Crystal record: Lu3BiO6 (R-3)

This crystal was derived from Lu3ScO6 (R-3; itself a constructed crystal) by replacing Sc by Bi.

Method
Structure relaxed by r2SCAN in the program VASP. Also run on that structure: the hybrid HSE06 (VASP). Relaxed separately: PBEsol (VASP) and the machine-learned potential SevenNet-0.

Computing times, on virtual CPUs of a shared Intel Xeon server
Method | k-points | One run
r2SCAN (VASP) | 3×3×3 | not given
r2SCAN (GPAW) | 3×3×3 | 66 min on 8 CPUs
PBEsol (VASP) | 3×3×3 | not given
mBJ (VASP) | 3×3×3 | not given
r2SCAN-L (VASP) | 3×3×3 | not given
RS-DDH (VASP) | 2×2×2 | not given
HSE06 (VASP) | 2×2×2 | not given
SevenNet-0 | n/a | 1 s on 1 CPU
One run is the wall time to compute the 20-atom cell from scratch, at fixed geometry with those k-points, plus any analysis of its bands, orbitals and charges, which differs between methods. One run of RS-DDH (VASP) leaves out the run for its permittivity.

Spin-orbit coupling is left out of the properties listed below, though the crystal holds Bi.

Properties
Band gap (eV): r2SCAN gives 3.07, HSE06 gives 3.80, PBEsol gives 2.69
Formation energy (eV/atom): r2SCAN gives −3.148, PBEsol gives −2.963, SevenNet-0 gives −3.015
Volume per atom (Å³): r2SCAN gives 14.88, PBEsol gives 14.66, SevenNet-0 gives 14.92
Bulk modulus (GPa): SevenNet-0 gives 139
Harmonic-mean electron mass (m_e): r2SCAN gives 2.353, PBEsol gives 2.224

In r2SCAN the gap is nearly direct; the valence edge is mainly O p; the conduction edge is mainly Bi p and O p.

Stability
At 0 K, SevenNet-0 finds no imaginary vibration at the zone centre.

Structure
Trigonal, R-3 (No. 148, hexagonal axes), with a = 9.534 Å, c = 11.340 Å
O 18f (0.1064, 0.4602, 0.0675), 18f (0.1893, 0.1611, 0.1410)
Bi 3a (0, 0, 0), 3b (0, 0, 1/2)
Lu 18f (0.0383, 0.2639, 0.2106)

Lu has 6 O at 2.18 to 2.38 Å; Bi has 6 O at 2.32 to 2.36 Å.